Relaxed crystal structures

CuTiTe2 (P3m1), relaxed in r2SCAN:
{"group": "P3m1", "cell": {"a": 4.087, "c": 6.772}, "sites": [["Ti", "1a", 0, 0, 0], ["Te", "1b", "1/3", "2/3", 0.2268], ["Te", "1c", "2/3", "1/3", 0.746], ["Cu", "1b", "1/3", "2/3", 0.6013]]}

Li2TiCu (P4/nmm), relaxed in r2SCAN:
{"group": "P4/nmm", "origin": 2, "cell": {"a": 2.992, "c": 14.674}, "sites": [["Ti", "2c", 0.25, 0.25, 0.0623], ["Cu", "2c", 0.75, 0.75, 0.1673], ["Li", "2c", 0.25, 0.25, 0.2756], ["Li", "2c", 0.75, 0.75, 0.4249]]}

CsTi4Cu2Bi2 (P4/mmm), relaxed in r2SCAN:
{"group": "P4/mmm", "cell": {"a": 4.212, "c": 12.378}, "sites": [["Cu", "1a", 0, 0, 0], ["Cu", "1c", 0.5, 0.5, 0], ["Ti", "4i", 0, 0.5, 0.1336], ["Bi", "2g", 0, 0, 0.2946], ["Cs", "1d", 0.5, 0.5, 0.5]]}

CsTiCuAs2 (I-4m2), relaxed in PBE:
{"group": "I-4m2", "cell": {"a": 4.119, "c": 15.416}, "sites": [["Cs", "2a", 0, 0, 0], ["Ti", "2c", 0, 0.5, 0.25], ["Cu", "2d", 0, 0.5, 0.75], ["As", "4e", 0, 0, 0.3418]]}

CsTi2Cu2As4 (C222), relaxed in r2SCAN:
{"group": "C222", "cell": {"a": 16.106, "b": 5.674, "c": 5.679}, "sites": [["Cs", "2a", 0, 0, 0], ["Ti", "4k", 0.25, 0.25, 0.2508], ["Cu", "4k", 0.25, 0.25, 0.7497], ["As", "4e", 0.3392, 0, 0], ["As", "4f", 0.1606, 0, 0.5]]}

CsTiCuBi2 (I-4m2), relaxed in PBE:
{"group": "I-4m2", "cell": {"a": 4.383, "c": 16.91}, "sites": [["Cs", "2a", 0, 0, 0], ["Ti", "2c", 0, 0.5, 0.25], ["Cu", "2d", 0, 0.5, 0.75], ["Bi", "4e", 0, 0, 0.3503]]}

BaTiCuAs2 (I-4m2), relaxed in r2SCAN:
{"group": "I-4m2", "cell": {"a": 4.083, "c": 13.546}, "sites": [["Ba", "2a", 0, 0, 0], ["Ti", "2c", 0, 0.5, 0.25], ["Cu", "2d", 0, 0.5, 0.75], ["As", "4e", 0, 0, 0.3575]]}

CsTi2Cu2As3 (P-4m2), relaxed in r2SCAN:
{"group": "P-4m2", "cell": {"a": 4.093, "c": 10.611}, "sites": [["As", "1a", 0, 0, 0], ["Ti", "2g", 0, 0.5, 0.1386], ["Cu", "2g", 0, 0.5, 0.8517], ["As", "2f", 0.5, 0.5, 0.2721], ["Cs", "1d", 0, 0, 0.5]]}

CsTiCuAs2 (I-4m2), no spin, relaxed in r2SCAN:
{"group": "I-4m2", "cell": {"a": 4.094, "c": 15.329}, "sites": [["Cs", "2a", 0, 0, 0], ["Ti", "2c", 0, 0.5, 0.25], ["Cu", "2d", 0, 0.5, 0.75], ["As", "4e", 0, 0, 0.3413]]}

Ti5Ru4Cu4 (I4/mmm), relaxed in r2SCAN:
{"group": "I4/mmm", "cell": {"a": 3.072, "c": 37.762}, "sites": [["Ti", "2a", 0, 0, 0], ["Ru", "4e", 0, 0, 0.4594], ["Ti", "4e", 0, 0, 0.0807], ["Ru", "4e", 0, 0, 0.3779], ["Ti", "4e", 0, 0, 0.1612], ["Cu", "4e", 0, 0, 0.3001], ["Cu", "4e", 0, 0, 0.233]]}

Ti6Ru5Cu3 (P4/mmm), relaxed in PBE:
{"group": "P4/mmm", "cell": {"a": 3.079, "c": 21.052}, "sites": [["Ru", "1c", 0.5, 0.5, 0], ["Ti", "2g", 0, 0, 0.0732], ["Ru", "2h", 0.5, 0.5, 0.1465], ["Ti", "2g", 0, 0, 0.2192], ["Ru", "2h", 0.5, 0.5, 0.2938], ["Ti", "2g", 0, 0, 0.3646], ["Cu", "2h", 0.5, 0.5, 0.4386], ["Cu", "1b", 0, 0, 0.5]]}

Ti4Ru3Cu2 (I4/mmm), relaxed in PBE:
{"group": "I4/mmm", "cell": {"a": 3.101, "c": 26.653}, "sites": [["Ru", "2a", 0, 0, 0], ["Ti", "4e", 0, 0, 0.4429], ["Ru", "4e", 0, 0, 0.1161], ["Ti", "4e", 0, 0, 0.3283], ["Cu", "4e", 0, 0, 0.2267]]}

Ti6Ru5Cu4 (I4/mmm), relaxed in r2SCAN:
{"group": "I4/mmm", "cell": {"a": 3.07, "c": 43.921}, "sites": [["Ru", "2a", 0, 0, 0], ["Ti", "4e", 0, 0, 0.4651], ["Ru", "4e", 0, 0, 0.0698], ["Ti", "4e", 0, 0, 0.3957], ["Ru", "4e", 0, 0, 0.14], ["Ti", "4e", 0, 0, 0.3264], ["Cu", "4e", 0, 0, 0.2069], ["Cu", "4e", 0, 0, 0.2646]]}

Ti7Ru4Cu4 (I4/mmm), relaxed in PBE:
{"group": "I4/mmm", "cell": {"a": 3.102, "c": 44.682}, "sites": [["Ti", "2a", 0, 0, 0], ["Ru", "4e", 0, 0, 0.4656], ["Ti", "4e", 0, 0, 0.0684], ["Ru", "4e", 0, 0, 0.3966], ["Ti", "4e", 0, 0, 0.1366], ["Cu", "4e", 0, 0, 0.3309], ["Cu", "4e", 0, 0, 0.1979], ["Ti", "4e", 0, 0, 0.2692]]}

Ti7Ru4Cu4 (I4/mmm), relaxed in r2SCAN:
{"group": "I4/mmm", "cell": {"a": 3.084, "c": 44.35}, "sites": [["Ti", "2a", 0, 0, 0], ["Ru", "4e", 0, 0, 0.4655], ["Ti", "4e", 0, 0, 0.0686], ["Ru", "4e", 0, 0, 0.3963], ["Ti", "4e", 0, 0, 0.1371], ["Cu", "4e", 0, 0, 0.3306], ["Cu", "4e", 0, 0, 0.1978], ["Ti", "4e", 0, 0, 0.2694]]}
